Relaxed point defects in Na2CaCu2Si2Se6 (C2)

Each is one defect in a periodic cell, named by the atoms that it adds and removes. Nearby atoms may have rearranged, and its site needn't be the most stable one. Unless it was free, the lattice is the bulk crystal's, which may come from another functional.

One interstitial Cu atom (Ca4Cu9Na8Se24Si8, charge -3), loosely relaxed in r2SCAN+rVV10:
53
Lattice="5.5839 -5.8255 -7.758 5.5839 5.8255 -7.758 7.9145 -5.8255 7.7189" pbc="T T T"
Na 10.044 -2.027 -11.779
Na 9.573 1.686 -11.621
Se 7.73 -1.686 -10.064
Se 11.172 -3.998 -9.698
Se 11.046 -0.1 -9.66
Se 7.821 1.923 -9.447
Cu 15.72 -3.976 -9.124
Cu 8.67 -3.719 -8.953
Si 8.874 -0.091 -8.917
Ca 12.178 -2.038 -7.754
Ca 6.042 -2.355 -7.634
Cu 9.147 -2.604 -6.892
Cu 8.244 -4.766 -6.849
Si 12.305 -5.89 -6.591
Si 6.253 -5.814 -6.647
Si 9.002 -0.099 -6.567
Cu 15.784 -4.093 -6.462
Cu 5.493 1.658 -6.423
Se 17.097 -5.992 -6.134
Se 9.97 1.992 -6.127
Se 13.452 -3.999 -5.957
Se 6.63 3.648 -5.894
Se 6.853 -0.176 -5.789
Se 10.207 -5.875 -5.709
Se 10.434 -1.42 -5.326
Se 6.339 -3.944 -5.19
Na 14.587 -2.109 -3.986
Na 11.207 -7.984 -3.929
Na 11.268 -3.941 -3.879
Na 7.861 1.965 -3.918
Na 7.927 -2.099 -3.841
Se 2.142 -0.015 -2.301
Se 12.379 -1.918 -2.015
Se 12.45 -9.811 -1.891
Se 8.95 -7.797 -1.89
Se 12.297 -6.035 -1.881
Se 9.054 -4.029 -1.893
Se 5.587 -1.929 -1.867
Se 8.828 -0.069 -1.921
Cu 6.719 -3.961 -1.399
Cu 13.374 -3.981 -1.401
Si 10.117 -5.949 -1.207
Si 6.65 -0.038 -1.168
Ca 10.176 -1.958 -0.09
Ca 3.22 -1.652 -0.019
Si 10.123 -5.96 1.099
Cu 6.718 -3.957 1.294
Se 11.269 -7.813 1.757
Se 7.945 -5.956 1.798
Se 11.122 -4.02 1.775
Se 7.888 -1.944 1.782
Na 8.91 -3.878 3.734
Si 8.022 -5.909 6.521

One interstitial Cu atom (Ca4Cu9Na8Se24Si8, charge -2, atomic moments summing to 0.5 μB), relaxed in r2SCAN+rVV10:
53
Lattice="5.5839 -5.8255 -7.758 5.5839 5.8255 -7.758 7.9145 -5.8255 7.7189" pbc="T T T"
Si 11.087 -0.152 -14.294
Na 10.135 -2.125 -11.715
Se 7.75 -1.626 -10.2
Se 11.302 -3.936 -9.812
Se 11.063 -0.03 -9.804
Se 7.806 2.004 -9.754
Cu 15.639 -3.944 -9.13
Si 8.864 0.032 -9.035
Cu 9.131 -3.034 -8.855
Ca 6.038 -2.178 -7.852
Ca 11.995 -1.904 -7.661
Cu 8.393 -4.694 -7.328
Si 12.248 -5.893 -6.655
Si 9.17 -0.368 -6.717
Cu 9.412 -2.719 -6.548
Cu 5.663 1.686 -6.468
Cu 15.686 -4.001 -6.45
Se 10.038 1.804 -6.135
Se 13.355 -3.988 -5.993
Se 16.832 -6.015 -5.86
Se 10.099 -5.92 -5.874
Se 6.948 -0.235 -5.909
Se 6.665 3.776 -5.94
Se 6.624 -4.183 -5.73
Se 10.47 -1.51 -4.874
Na 11.111 -8.011 -3.98
Na 14.558 -2.067 -3.958
Na 7.952 1.821 -4.007
Na 11.216 -4.045 -3.911
Na 4.372 -3.87 -3.924
Na 7.872 -2.133 -3.846
Se 5.611 -1.906 -1.965
Se 12.387 -9.825 -1.862
Se 8.881 -7.779 -1.867
Se 12.272 -6.04 -1.945
Se 9.043 -4.046 -1.858
Se 12.355 -1.937 -1.903
Se 8.851 -0.104 -1.868
Se 2.136 0.109 -1.707
Cu 13.423 -4.015 -1.456
Cu 6.709 -3.945 -1.379
Si 10.102 -5.977 -1.201
Si 6.662 -0.006 -1.22
Ca 3.358 -2.012 -0.059
Ca 10.09 -2.048 -0.031
Si 10.194 -5.972 1.106
Cu 6.785 -3.988 1.32
Se 11.331 -7.847 1.735
Se 11.256 -4.07 1.796
Se 7.824 -1.914 1.837
Se 8.041 -5.948 1.888
Na 9.033 -3.914 3.839
Si 7.852 -5.913 6.622

One interstitial Cu atom (Ca4Cu9Na8Se24Si8, charge -4, atomic moments summing to 0.5 μB), relaxed in r2SCAN+rVV10:
53
Lattice="5.5839 -5.8255 -7.758 5.5839 5.8255 -7.758 7.9145 -5.8255 7.7189" pbc="T T T"
Na 9.959 -1.883 -11.876
Na 9.63 1.727 -11.759
Se 7.73 -1.707 -10.047
Se 11.21 -3.986 -9.802
Se 11.001 -0.059 -9.738
Se 7.749 1.991 -9.696
Cu 15.707 -3.983 -9.036
Si 8.804 0.033 -8.986
Cu 8.864 -3.509 -8.845
Ca 6.002 -2.257 -7.681
Ca 11.882 -2.011 -7.672
Cu 8.789 -4.861 -6.91
Si 6.746 -5.753 -6.732
Cu 9.231 -2.581 -6.656
Si 9.027 -0.254 -6.664
Si 12.283 -5.947 -6.577
Cu 5.522 1.758 -6.478
Cu 15.562 -4.061 -6.416
Se 9.98 1.853 -6.166
Se 16.887 -5.919 -6.15
Se 13.262 -3.975 -5.947
Se 6.828 -0.129 -5.869
Se 6.662 3.738 -5.826
Se 10.264 -6.157 -5.592
Se 6.422 -3.952 -5.348
Se 10.433 -1.451 -4.934
Na 14.497 -2.056 -4.009
Na 7.917 1.913 -3.97
Na 11.236 -8.178 -3.858
Na 11.162 -3.973 -3.894
Na 7.859 -2.061 -3.826
Se 2.151 -0.012 -2.294
Se 12.256 -6.04 -1.905
Se 9.031 -4.025 -1.876
Se 5.581 -1.924 -1.912
Se 12.419 -1.866 -1.868
Se 8.793 -0.06 -1.883
Se 12.456 -9.824 -1.824
Se 8.903 -7.822 -1.832
Cu 6.696 -3.968 -1.415
Cu 13.35 -3.993 -1.442
Si 10.073 -5.963 -1.209
Si 6.613 -0.017 -1.165
Ca 10.154 -1.938 -0.06
Ca 3.26 -1.835 -0.07
Si 10.123 -5.953 1.093
Cu 6.718 -3.998 1.265
Se 11.215 -7.841 1.716
Se 7.937 -5.973 1.782
Se 11.141 -4.017 1.777
Se 7.886 -1.992 1.766
Na 8.929 -3.877 3.756
Si 8.077 -5.875 6.612

One interstitial Si atom (Ca4Cu8Na8Se24Si9, charge +2), relaxed in r2SCAN+rVV10:
53
Lattice="5.5839 -5.8255 -7.758 5.5839 5.8255 -7.758 7.9145 -5.8255 7.7189" pbc="T T T"
Si 11.103 -0.02 -14.324
Na 9.988 -2.106 -11.63
Se 11.099 -0.04 -9.755
Se 11.239 -3.922 -9.621
Se 7.823 -1.877 -9.648
Se 7.849 1.888 -9.611
Cu 15.704 -3.893 -9.17
Cu 8.936 -3.88 -9.083
Si 8.936 -0.013 -8.958
Ca 12.334 -1.9 -7.806
Si 12.429 -5.807 -6.584
Si 9.011 -0.013 -6.628
Cu 15.75 -3.9 -6.475
Cu 5.611 1.898 -6.415
Cu 8.946 -3.943 -6.295
Se 13.438 -3.884 -5.929
Se 10.081 -1.899 -5.894
Se 6.851 -0.023 -5.86
Se 10.061 1.876 -5.897
Se 10.177 -5.91 -5.822
Se 16.897 -5.877 -5.825
Se 6.721 3.995 -5.785
Se 6.634 -3.953 -5.735
Si 8.038 -5.693 -4.197
Na 11.324 -7.97 -3.901
Na 11.363 -3.685 -3.911
Na 14.637 -1.969 -3.901
Na 7.87 -1.857 -3.876
Na 7.852 1.913 -3.886
Na 4.35 -3.734 -3.842
Se 9.031 -3.966 -2.081
Se 8.999 -7.684 -2.024
Se 12.285 -5.864 -2.048
Se 5.635 -1.861 -1.889
Se 12.401 -1.865 -1.863
Se 2.159 -0.027 -1.854
Se 8.874 -0.009 -1.914
Se 12.444 -9.736 -1.839
Cu 6.726 -3.902 -1.428
Cu 13.459 -3.919 -1.355
Si 10.15 -5.842 -1.272
Si 6.707 0.013 -1.159
Ca 13.511 -7.668 -0.062
Ca 10.095 -1.9 -0.069
Ca 3.386 -1.983 -0.021
Si 10.142 -5.818 1.063
Cu 6.778 -3.874 1.286
Se 11.206 -3.905 1.74
Se 11.246 -7.684 1.785
Se 7.998 -5.83 1.844
Se 7.894 -1.867 1.874
Na 9.052 -3.838 3.855
Si 7.915 -5.818 6.589

One interstitial Si atom (Ca4Cu8Na8Se24Si9, charge +4), loosely relaxed in r2SCAN+rVV10:
53
Lattice="5.5839 -5.8255 -7.758 5.5839 5.8255 -7.758 7.9145 -5.8255 7.7189" pbc="T T T"
Si 10.979 0.061 -14.454
Na 10.136 -1.975 -11.634
Se 11.08 0.094 -9.664
Se 7.699 1.747 -9.693
Se 11.355 -3.768 -9.53
Se 7.918 -2.024 -9.389
Cu 15.75 -3.807 -9.162
Si 8.952 0.048 -8.901
Ca 12.479 -1.724 -7.691
Si 8.652 -3.375 -7.633
Cu 8.103 -5.547 -6.906
Si 12.42 -5.788 -6.605
Si 8.892 0.029 -6.592
Cu 5.714 2.068 -6.508
Cu 15.626 -3.822 -6.444
Se 6.637 -3.749 -6.152
Se 9.859 -2.081 -6.141
Se 10.223 -5.998 -5.896
Se 13.333 -3.849 -5.859
Se 6.749 4.175 -5.933
Se 16.87 -5.753 -5.769
Se 6.766 0.048 -5.833
Se 10.197 1.647 -5.731
Na 11.016 -3.789 -3.967
Na 14.54 -2.091 -3.953
Na 11.232 -7.883 -3.896
Na 7.779 -1.964 -3.855
Na 7.903 2.074 -3.909
Na 4.372 -3.695 -3.819
Se 12.109 -5.718 -2.127
Se 12.27 -1.823 -2.051
Se 12.466 -9.654 -1.986
Se 8.986 0.037 -2.011
Se 8.973 -7.655 -1.928
Se 5.536 -1.578 -1.9
Se 8.874 -3.84 -1.835
Se 2.054 -0.246 -1.816
Cu 13.32 -3.825 -1.389
Cu 6.551 -3.682 -1.294
Si 10.007 -5.743 -1.21
Si 6.906 0.133 -1.159
Cu 4.088 0.661 -0.976
Ca 13.246 -7.474 -0.163
Ca 3.492 -2.398 0.02
Ca 10.103 -1.87 -0.018
Si 10.185 -5.753 1.136
Cu 6.873 -3.833 1.306
Se 11.318 -3.853 1.787
Se 11.228 -7.668 1.862
Se 7.897 -1.815 1.943
Se 8.077 -5.746 2.032
Na 9.185 -3.809 3.889
Si 7.736 -5.801 6.477

One interstitial Si atom (Ca4Cu8Na8Se24Si9, charge -2), loosely relaxed in r2SCAN+rVV10:
53
Lattice="5.5839 -5.8255 -7.758 5.5839 5.8255 -7.758 7.9145 -5.8255 7.7189" pbc="T T T"
Si 10.973 0.003 -14.512
Na 9.969 -1.936 -11.725
Se 11.246 -3.947 -9.705
Se 7.797 -1.872 -9.682
Se 11.051 -0.08 -9.741
Se 7.916 1.904 -9.696
Cu 15.79 -4.154 -9.172
Cu 8.92 -3.909 -9.205
Si 8.901 0.007 -8.958
Cu 6.282 3.001 -8.256
Ca 12.192 -1.941 -7.764
Si 12.478 -5.745 -6.721
Cu 15.659 -3.529 -6.716
Si 8.91 -0.045 -6.636
Cu 8.857 -3.966 -6.516
Se 16.678 -5.607 -6.198
Se 6.521 -3.912 -6.089
Cu 5.476 1.761 -6.077
Si 6.292 3.83 -6.134
Se 10.345 -5.745 -5.967
Se 10.056 1.809 -5.973
Se 13.418 -3.845 -5.915
Se 9.967 -1.935 -5.904
Se 6.753 -0.189 -5.868
Se 7.84 -7.112 -4.655
Na 10.862 -7.788 -3.955
Na 4.428 -3.875 -3.986
Na 7.72 -2.241 -3.964
Na 7.782 1.887 -3.964
Na 11.226 -3.81 -3.903
Na 14.641 -2.071 -3.919
Se 12.409 -9.74 -2.204
Se 8.876 -0.163 -2.166
Se 12.146 -5.855 -2.03
Se 12.442 -1.941 -1.99
Se 2.13 -0.037 -1.985
Se 8.952 -4.069 -1.918
Se 5.56 -1.869 -1.879
Se 9.036 -7.934 -1.533
Cu 6.643 -3.913 -1.4
Si 6.765 -0.022 -1.275
Si 10.083 -5.933 -1.153
Ca 13.338 -7.755 -0.19
Ca 10.101 -1.959 -0.17
Ca 3.342 -1.819 0.178
Si 10.047 -5.798 1.159
Cu 6.785 -3.892 1.273
Se 11.058 -3.873 1.806
Se 7.876 -1.854 1.782
Se 11.29 -7.537 1.942
Se 7.886 -5.905 1.906
Na 9.005 -3.774 3.774
Si 7.838 -5.785 6.419

One interstitial Si atom (Ca4Cu8Na8Se24Si9, charge -4), loosely relaxed in r2SCAN+rVV10:
53
Lattice="5.5839 -5.8255 -7.758 5.5839 5.8255 -7.758 7.9145 -5.8255 7.7189" pbc="T T T"
Si 11.221 -0.054 -14.285
Na 10.096 -2.153 -11.675
Se 7.878 1.887 -10.459
Se 7.783 -1.623 -10.053
Se 11.274 -0.003 -9.977
Se 11.204 -3.957 -9.652
Cu 15.716 -3.93 -9.086
Si 9.1 0.144 -9.082
Cu 8.767 -3.472 -8.758
Ca 11.998 -1.855 -7.723
Ca 5.918 -1.788 -7.635
Si 9.13 -1.68 -7.257
Si 7.974 0.412 -6.981
Si 12.252 -5.909 -6.647
Cu 5.986 1.644 -6.611
Cu 15.684 -4.007 -6.406
Cu 9.215 -3.82 -6.376
Se 13.364 -4.004 -6.024
Se 9.769 1.712 -5.966
Se 10.106 -6 -5.916
Se 16.937 -5.945 -5.883
Se 6.716 -4.025 -5.812
Se 6.708 3.894 -5.798
Se 10.382 -1.828 -5.203
Se 6.439 -0.16 -5.057
Na 11.101 -8.008 -3.972
Na 4.648 -3.631 -4.017
Na 14.536 -1.839 -3.977
Na 11.371 -4.045 -3.902
Na 7.976 -2.101 -3.845
Na 7.846 1.955 -3.817
Se 12.316 -5.979 -1.997
Se 8.95 -7.753 -1.854
Se 9.161 -3.962 -1.923
Se 8.88 -0.068 -1.856
Se 12.463 -9.744 -1.782
Se 5.602 -1.956 -1.805
Se 12.549 -1.979 -1.785
Se 2.202 0.122 -1.832
Cu 6.838 -3.929 -1.454
Si 10.162 -5.913 -1.252
Cu 13.884 -4.098 -1.312
Si 6.667 -0.021 -1.195
Ca 3.033 -2.431 -0.276
Ca 10.157 -1.958 -0.04
Si 10.17 -5.84 1.05
Cu 6.487 -4.014 1.173
Se 11.21 -7.769 1.689
Se 11.317 -3.989 1.705
Se 7.988 -5.82 1.796
Se 7.744 -2.029 1.752
Na 9.08 -3.801 3.835
Si 7.965 -5.851 6.628

One interstitial Si atom (Ca4Cu8Na8Se24Si9, charge +1, atomic moments summing to 0.4 μB), loosely relaxed in r2SCAN+rVV10:
53
Lattice="5.5839 -5.8255 -7.758 5.5839 5.8255 -7.758 7.9145 -5.8255 7.7189" pbc="T T T"
Si 11.109 -0.017 -14.342
Na 9.991 -2.082 -11.624
Se 11.04 -0.02 -9.755
Se 11.255 -3.924 -9.648
Se 7.815 -1.873 -9.628
Se 7.843 1.933 -9.525
Cu 15.71 -3.901 -9.192
Cu 8.949 -3.881 -9.073
Si 8.895 -0.001 -8.889
Ca 12.298 -1.886 -7.814
Ca 5.611 -1.851 -7.742
Si 12.439 -5.828 -6.666
Si 8.979 -0.017 -6.574
Cu 15.788 -3.875 -6.49
Cu 5.604 1.89 -6.382
Cu 8.952 -3.965 -6.286
Se 13.473 -3.891 -6.015
Se 16.894 -5.88 -5.853
Se 10.071 -1.904 -5.879
Se 10.058 1.883 -5.891
Se 10.278 -5.862 -5.784
Se 6.625 -3.956 -5.787
Se 6.825 -0.033 -5.78
Se 6.717 3.984 -5.815
Si 7.828 -5.781 -4.034
Na 11.363 -3.765 -3.962
Na 11.324 -7.918 -3.933
Na 14.614 -2.034 -3.921
Na 7.864 -1.948 -3.892
Na 7.859 1.963 -3.897
Na 4.348 -3.775 -3.833
Se 9.002 -7.679 -1.997
Se 12.301 -5.867 -2.008
Se 9.053 -3.951 -2.017
Se 8.912 -0.015 -2.029
Se 5.647 -1.866 -1.929
Se 12.388 -1.849 -1.914
Se 2.164 -0.026 -1.881
Se 12.456 -9.719 -1.839
Cu 6.73 -3.914 -1.434
Si 10.156 -5.834 -1.251
Cu 13.443 -3.894 -1.34
Si 6.762 0.002 -1.223
Ca 10.096 -1.879 -0.102
Ca 3.457 -1.894 0.023
Si 10.134 -5.818 1.081
Cu 6.776 -3.884 1.29
Se 11.194 -3.889 1.732
Se 11.263 -7.66 1.826
Se 7.926 -1.883 1.827
Se 7.988 -5.849 1.859
Na 9.042 -3.817 3.838
Si 7.919 -5.821 6.568

One interstitial Si atom (Ca4Cu8Na8Se24Si9, charge +3, atomic moments summing to 0.7 μB), relaxed in r2SCAN+rVV10:
53
Lattice="5.5839 -5.8255 -7.758 5.5839 5.8255 -7.758 7.9145 -5.8255 7.7189" pbc="T T T"
Si 11.051 0.034 -14.464
Na 10.104 -2.031 -11.635
Se 11.07 -0.002 -9.702
Se 7.765 1.824 -9.72
Se 11.322 -3.896 -9.629
Se 7.826 -1.918 -9.332
Cu 15.729 -3.85 -9.148
Cu 9.313 -4.783 -8.921
Si 8.954 0.098 -8.895
Ca 12.444 -1.835 -7.802
Si 8.54 -3.228 -7.484
Cu 8.262 -5.386 -6.668
Si 12.371 -5.838 -6.621
Si 8.89 0.132 -6.586
Cu 5.65 2.077 -6.462
Cu 15.659 -3.848 -6.441
Se 9.881 -1.949 -6.082
Se 6.584 -3.703 -6.037
Se 13.346 -3.896 -5.938
Se 6.786 4.163 -5.926
Se 16.922 -5.775 -5.797
Se 6.759 0.082 -5.815
Se 10.14 1.81 -5.78
Se 10.271 -6.072 -5.727
Na 11.085 -3.819 -3.974
Na 14.445 -2.104 -4.007
Na 7.911 2.084 -3.888
Na 11.318 -7.911 -3.832
Na 4.409 -3.7 -3.825
Na 7.843 -1.964 -3.841
Se 12.202 -5.74 -2.079
Se 5.637 -1.783 -1.956
Se 12.273 -1.829 -2
Se 2.061 -0.287 -2.018
Se 8.964 0.001 -1.978
Se 12.467 -9.678 -1.915
Se 9.024 -7.667 -1.938
Se 8.971 -3.89 -1.874
Cu 6.663 -3.84 -1.372
Cu 13.389 -3.81 -1.385
Si 10.079 -5.774 -1.212
Si 6.829 0.017 -1.19
Ca 13.206 -7.482 -0.065
Ca 3.493 -2.212 -0.062
Ca 10.111 -1.893 -0.018
Si 10.148 -5.78 1.135
Cu 6.854 -3.811 1.294
Se 11.257 -3.879 1.83
Se 11.181 -7.665 1.932
Se 7.991 -5.786 1.919
Se 7.93 -1.816 1.923
Na 9.095 -3.836 3.861
Si 7.821 -5.825 6.457

One interstitial Si atom (Ca4Cu8Na8Se24Si9, charge -1, atomic moments summing to 0.5 μB), loosely relaxed in r2SCAN+rVV10:
53
Lattice="5.5839 -5.8255 -7.758 5.5839 5.8255 -7.758 7.9145 -5.8255 7.7189" pbc="T T T"
Si 10.963 0.087 -14.58
Se 13.208 -1.421 -12.413
Na 10.05 -1.921 -11.691
Se 11.259 -3.936 -9.681
Se 7.815 -1.881 -9.684
Se 11.055 -0.056 -9.706
Se 7.907 1.879 -9.733
Cu 15.765 -4.1 -9.19
Cu 8.934 -3.92 -9.201
Si 8.903 -0.008 -8.949
Cu 6.183 2.825 -8.376
Ca 12.233 -1.919 -7.751
Si 12.4 -5.783 -6.685
Cu 15.595 -3.57 -6.705
Si 8.919 -0.045 -6.629
Cu 8.884 -3.936 -6.513
Si 6.275 3.857 -6.326
Se 16.707 -5.623 -6.151
Cu 5.496 1.734 -6.25
Se 6.55 -3.908 -6.069
Se 10.036 1.834 -5.973
Se 10.249 -5.801 -5.95
Se 13.36 -3.876 -5.901
Se 9.994 -1.918 -5.893
Se 6.767 -0.185 -5.843
Na 4.461 -3.861 -3.972
Na 10.952 -7.76 -3.931
Na 11.19 -3.822 -3.887
Na 7.769 -2.221 -3.934
Na 14.609 -2.081 -3.933
Na 7.85 1.784 -3.924
Se 12.389 -9.692 -2.216
Se 8.886 -0.159 -2.077
Se 12.199 -5.779 -1.964
Se 12.409 -1.889 -2.008
Se 2.117 -0.031 -1.999
Se 8.961 -4.04 -1.881
Se 5.579 -1.862 -1.927
Se 9.055 -7.861 -1.574
Cu 6.65 -3.899 -1.369
Si 6.748 -0.018 -1.247
Si 10.119 -5.882 -1.121
Ca 13.363 -7.753 -0.179
Ca 10.107 -1.964 -0.114
Ca 3.384 -1.892 0.027
Si 10.085 -5.799 1.196
Cu 6.77 -3.904 1.302
Se 7.85 -1.859 1.811
Se 11.275 -7.587 1.931
Se 7.921 -5.883 1.934
Se 11.103 -3.868 1.873
Na 9.011 -3.754 3.782
Si 7.82 -5.732 6.357

One interstitial Si atom (Ca4Cu8Na8Se24Si9, charge -3, atomic moments summing to 0.5 μB), loosely relaxed in r2SCAN+rVV10:
53
Lattice="5.5839 -5.8255 -7.758 5.5839 5.8255 -7.758 7.9145 -5.8255 7.7189" pbc="T T T"
Si 11.223 -0.038 -14.31
Na 10.113 -2.149 -11.697
Se 7.759 -1.619 -10.181
Se 8.072 1.973 -10.189
Se 11.308 -0.044 -9.973
Se 11.214 -3.962 -9.662
Cu 15.712 -3.896 -9.112
Si 9.126 0.02 -9.13
Cu 8.78 -3.442 -8.851
Cu 6.288 1.417 -8.662
Ca 5.844 -1.864 -7.729
Ca 12.021 -1.899 -7.741
Si 9.01 -1.66 -7.312
Si 7.758 0.401 -6.964
Si 12.286 -5.914 -6.652
Cu 15.695 -3.998 -6.451
Cu 9.156 -3.825 -6.429
Cu 5.738 1.752 -6.335
Se 9.657 1.734 -6.1
Se 13.387 -4.014 -5.99
Se 10.135 -5.957 -5.91
Se 16.954 -5.915 -5.878
Se 6.72 -3.999 -5.838
Se 6.726 3.924 -5.804
Se 10.307 -1.799 -5.331
Se 6.415 -0.175 -5.067
Na 11.11 -7.999 -3.983
Na 4.661 -3.68 -4.033
Na 14.587 -1.935 -3.974
Na 11.379 -3.951 -3.882
Na 7.976 -2.108 -3.823
Na 7.863 1.947 -3.824
Se 12.328 -5.946 -1.994
Se 8.966 -7.727 -1.878
Se 9.163 -3.945 -1.924
Se 8.913 -0.05 -1.867
Se 2.2 0.173 -1.881
Se 12.443 -9.801 -1.834
Se 5.649 -1.933 -1.849
Se 12.673 -2.097 -1.714
Cu 6.832 -3.937 -1.455
Si 10.173 -5.891 -1.248
Si 6.706 -0.014 -1.202
Ca 3.204 -2.073 -0.184
Ca 10.189 -1.948 -0.053
Si 10.134 -5.856 1.059
Cu 6.422 -4.061 1.154
Se 11.206 -7.768 1.701
Se 7.709 -2.074 1.708
Se 7.948 -5.862 1.797
Se 11.202 -3.971 1.774
Na 8.995 -3.807 3.799
Si 7.97 -5.886 6.602

One interstitial Se atom (Ca4Cu8Na8Se25Si8, charge +2), loosely relaxed in r2SCAN+rVV10:
53
Lattice="5.5839 -5.8255 -7.758 5.5839 5.8255 -7.758 7.9145 -5.8255 7.7189" pbc="T T T"
Si 11.001 -0.268 -14.304
Na 10.022 -2.129 -11.58
Se 11.106 -0.027 -9.755
Se 7.758 -1.756 -9.735
Se 7.881 1.944 -9.547
Se 11.068 -3.881 -9.326
Cu 8.673 -3.925 -9.082
Cu 15.626 -3.856 -9.101
Si 8.972 0.024 -8.95
Ca 12.49 -1.808 -7.794
Cu 9.945 -3.62 -6.959
Se 7.573 -3.411 -6.985
Si 12.41 -5.831 -6.569
Si 9.122 0.045 -6.622
Cu 15.825 -3.858 -6.438
Cu 5.46 1.552 -6.433
Se 13.504 -3.913 -5.969
Se 6.514 3.61 -6.031
Se 10.067 2.007 -5.941
Se 16.816 -5.936 -5.803
Se 10.28 -5.748 -5.794
Se 6.954 -0.104 -5.811
Se 10.403 -1.62 -5.731
Se 6.913 -4.854 -5.241
Na 11.294 -7.821 -3.895
Na 4.374 -3.813 -3.871
Na 11.245 -3.75 -3.91
Na 14.552 -2.106 -3.925
Na 7.962 -2.029 -3.908
Na 7.864 2.092 -3.882
Se 9.026 -7.639 -2.016
Se 12.23 -5.709 -2.013
Se 2.033 -0.099 -1.977
Se 8.806 0.057 -2.014
Se 8.975 -3.891 -1.899
Se 5.572 -1.81 -1.943
Se 12.318 -1.823 -1.913
Se 12.362 -9.717 -1.794
Cu 6.655 -3.846 -1.403
Cu 13.479 -3.806 -1.307
Si 10.076 -5.774 -1.227
Si 6.701 -0.008 -1.137
Ca 13.336 -7.525 -0.125
Ca 10.021 -1.859 -0.105
Ca 3.392 -1.807 0.025
Si 10.124 -5.818 1.113
Cu 6.808 -3.861 1.324
Se 11.133 -3.881 1.786
Se 11.278 -7.639 1.908
Se 7.997 -5.815 1.942
Se 7.92 -1.869 1.915
Na 8.941 -3.821 3.885
Si 7.831 -5.807 6.6

One interstitial Se atom (Ca4Cu8Na8Se25Si8, charge +4), relaxed in r2SCAN+rVV10:
53
Lattice="5.5839 -5.8255 -7.758 5.5839 5.8255 -7.758 7.9145 -5.8255 7.7189" pbc="T T T"
Si 10.876 -0.254 -14.427
Na 9.918 -2.096 -11.603
Se 10.97 -0.054 -9.766
Se 7.686 -1.886 -9.641
Se 7.708 1.862 -9.496
Cu 8.653 -3.966 -9.293
Se 11.053 -3.972 -9.293
Cu 15.642 -3.857 -9.144
Si 8.844 -0.049 -8.95
Ca 12.439 -1.807 -7.87
Cu 9.898 -3.853 -7.154
Si 12.57 -5.857 -6.57
Si 8.913 -0.016 -6.628
Cu 15.787 -3.857 -6.479
Cu 5.497 1.787 -6.488
Se 13.454 -3.869 -5.962
Se 10.38 -5.964 -5.855
Se 5.993 -3.971 -5.871
Se 10.184 -1.793 -5.861
Se 10.047 1.812 -5.859
Se 6.52 3.866 -5.863
Se 16.702 -5.918 -5.833
Se 6.778 -0.081 -5.806
Se 8.269 -4.102 -5.461
Na 11.267 -7.981 -3.854
Na 11.261 -3.864 -3.924
Na 14.496 -2.058 -3.918
Na 7.755 2.026 -3.899
Na 7.73 -1.861 -3.76
Na 4.162 -3.744 -3.679
Se 8.961 -7.697 -2.057
Se 12.212 -1.883 -2.071
Se 12.175 -5.851 -2.022
Se 8.823 0.043 -2.023
Se 12.359 -9.766 -1.852
Se 8.938 -3.956 -1.947
Se 2.01 -0.169 -1.885
Se 5.584 -1.908 -1.783
Cu 6.657 -3.989 -1.402
Cu 13.29 -3.87 -1.4
Si 10.023 -5.846 -1.255
Si 13.327 -0.081 -1.262
Si 6.746 -0.068 -1.107
Ca 10.024 -1.94 -0.168
Ca 13.331 -7.63 -0.09
Ca 3.301 -1.983 0.075
Si 10.028 -5.817 1.082
Cu 6.741 -3.788 1.213
Se 11.101 -3.91 1.752
Se 11.161 -7.624 1.913
Se 7.865 -5.773 1.886
Se 7.965 -1.914 1.969
Na 8.94 -3.915 3.895

One interstitial Se atom (Ca4Cu8Na8Se25Si8, charge -2), relaxed in r2SCAN+rVV10:
53
Lattice="5.5839 -5.8255 -7.758 5.5839 5.8255 -7.758 7.9145 -5.8255 7.7189" pbc="T T T"
Si 11.438 -0.155 -14.214
Na 10.086 -1.952 -11.617
Se 7.973 1.845 -9.841
Se 11.265 -3.9 -9.613
Se 7.873 -1.83 -9.642
Se 11.087 0.014 -9.267
Cu 8.938 -3.885 -9.088
Cu 15.702 -3.933 -9.127
Si 8.868 0.053 -8.807
Ca 12.362 -2.019 -7.685
Se 6.392 3.27 -6.906
Si 12.362 -5.881 -6.662
Si 8.865 0.024 -6.468
Cu 15.785 -3.95 -6.439
Cu 9.043 -3.856 -6.431
Cu 5.263 1.328 -6.429
Se 6.702 -3.714 -6.325
Se 10.209 -5.872 -5.887
Se 17.047 -5.892 -5.935
Se 13.463 -4.03 -5.874
Se 10.099 -1.81 -5.828
Se 9.961 1.947 -5.825
Se 6.804 -0.164 -5.506
Se 6.96 -6.404 -4.468
Na 7.589 2.449 -4.169
Na 7.841 -2.32 -3.951
Na 11.237 -7.817 -3.853
Na 4.842 -4.142 -3.933
Na 11.222 -3.758 -3.908
Na 14.65 -2.052 -3.87
Se 12.341 -1.659 -2.144
Se 5.629 -1.831 -1.988
Se 2.152 0.002 -1.987
Se 8.909 -0.042 -1.995
Se 12.235 -5.648 -1.934
Se 12.44 -9.651 -1.812
Se 9.043 -7.695 -1.831
Se 9.019 -3.896 -1.811
Cu 6.702 -3.8 -1.231
Si 6.768 0.003 -1.236
Si 10.089 -5.795 -1.12
Cu 13.441 -3.661 -1.138
Ca 13.465 -7.508 -0.076
Ca 3.398 -1.947 -0.113
Ca 10.264 -1.887 -0.077
Si 10.056 -5.861 1.212
Cu 6.687 -3.976 1.402
Se 7.87 -1.953 1.769
Se 11.226 -7.707 1.884
Se 7.907 -5.943 1.978
Se 11.015 -3.943 1.963
Na 8.907 -3.814 3.925
Si 7.933 -5.775 6.642
